Relaxed structures: Fm-3m Cu(100) on Pm-3m Ni3Si(100)

2 cells of Cu(100) on 1 of Ni3Si(100), with [010] along [010]; the film is strained by −3.1% and −3.1% in the plane and +3.8% along its normal. The learned potential PET-MAD placed the film on the substrate, for up to three pairs of terminations. DFT then relaxed up to 6 Å on each side of the interface, with the rest of the substrate held and the rest of the film rigid, and the same atoms of each slab alone.

The interface (14 Cu, 12 Ni and 4 Si atoms), relaxed in r2SCAN+rVV10:
30
Lattice="3.4579 0 0 0 3.4579 0 0 0 38.4" pbc="T T F"
Ni 1.73 1.729 6.824
Si 0 0.001 6.958
Ni 1.728 0.002 8.574
Ni 3.457 1.73 8.573
Si 0.002 0 10.317
Ni 1.728 1.729 10.303
Ni 1.729 0 12.024
Ni 0 1.729 12.024
Si 0 0 13.752
Ni 1.729 1.729 13.752
Ni 1.729 0 15.479
Ni 0 1.729 15.479
Si 0 0 17.221
Ni 1.729 1.729 17.194
Ni 1.73 0 18.897
Ni 0.001 1.729 18.897
Cu 0.001 0 20.695
Cu 1.73 1.729 20.686
Cu 1.73 0 22.525
Cu 0.001 1.729 22.525
Cu 0.002 0 24.361
Cu 1.731 1.729 24.37
Cu 1.731 0 26.201
Cu 0.002 1.729 26.201
Cu 0.002 0.001 28.027
Cu 1.731 1.73 28.027
Cu 3.458 1.728 29.866
Cu 1.729 3.457 29.866
Cu 1.729 1.728 31.658
Cu 0 3.456 31.658

The slab of Pm-3m Ni3Si(100) alone (12 Ni and 4 Si atoms), relaxed in r2SCAN+rVV10:
16
Lattice="3.4579 0 0 0 3.4579 0 0 0 25.6" pbc="T T F"
Ni 1.73 1.729 6.802
Si 0 0.001 6.936
Ni 1.728 0.002 8.552
Ni 3.457 1.73 8.551
Si 0.002 0 10.296
Ni 1.728 1.729 10.282
Ni 1.729 0 12.002
Ni 0 1.729 12.002
Si 0 0 13.731
Ni 1.729 1.729 13.731
Ni 1.729 0 15.456
Ni 0 1.729 15.455
Si 0.001 0.001 17.211
Ni 1.729 1.729 17.16
Ni 1.73 0 18.819
Ni 0 1.73 18.819

The strained slab of Fm-3m Cu(100) alone (14 Cu atoms), relaxed in r2SCAN+rVV10:
14
Lattice="3.4579 0 0 0 3.4579 0 0 0 24" pbc="T T F"
Cu 0.004 0 6.501
Cu 1.733 1.729 6.501
Cu 1.734 0.001 8.31
Cu 0.005 1.73 8.31
Cu 0.005 0.001 10.162
Cu 1.734 1.73 10.163
Cu 1.734 0.001 12.002
Cu 0.005 1.73 12.002
Cu 0.005 0.001 13.828
Cu 1.734 1.73 13.828
Cu 0.003 1.729 15.666
Cu 1.732 3.458 15.666
Cu 1.732 1.728 17.459
Cu 0.003 3.457 17.459

The interface (14 Cu, 12 Ni and 4 Si atoms), relaxed in r2SCAN+rVV10:
30
Lattice="3.4579 0 0 0 3.4579 0 0 0 38.4" pbc="T T F"
Ni 1.728 0.001 6.844
Ni 3.457 1.729 6.844
Si 0.001 0.001 8.443
Ni 1.728 1.73 8.487
Ni 1.728 0 10.197
Ni 3.458 1.729 10.197
Si 0 0 11.912
Ni 1.729 1.729 11.912
Ni 1.729 0 13.641
Ni 0 1.729 13.641
Si 0.001 0 15.35
Ni 1.73 1.729 15.371
Ni 1.73 0 17.098
Ni 0.001 1.729 17.098
Si 0.002 0 18.769
Ni 1.73 1.729 18.845
Cu 1.731 0 20.655
Cu 0.002 1.729 20.655
Cu 0.003 0 22.547
Cu 1.732 1.729 22.493
Cu 1.733 0 24.37
Cu 0.004 1.729 24.371
Cu 0.004 0 26.218
Cu 1.733 1.729 26.218
Cu 1.733 0.001 28.044
Cu 0.004 1.73 28.044
Cu 1.731 1.728 29.883
Cu 0.002 3.457 29.883
Cu 0.002 1.727 31.675
Cu 1.731 3.456 31.675

The slab of Pm-3m Ni3Si(100) alone (12 Ni and 4 Si atoms), relaxed in r2SCAN+rVV10:
16
Lattice="3.4579 0 0 0 3.4579 0 0 0 25.6" pbc="T T F"
Ni 1.728 0.001 6.805
Ni 3.457 1.729 6.805
Si 0.001 0.001 8.404
Ni 1.728 1.73 8.448
Ni 1.728 0 10.158
Ni 3.458 1.729 10.158
Si 0 0 11.873
Ni 1.729 1.729 11.873
Ni 1.729 0 13.602
Ni 0 1.729 13.602
Si 0 0 15.288
Ni 1.729 1.729 15.349
Ni 1.729 0 17.074
Ni 0 1.729 17.074
Si 0 0 18.657
Ni 1.729 1.729 18.854
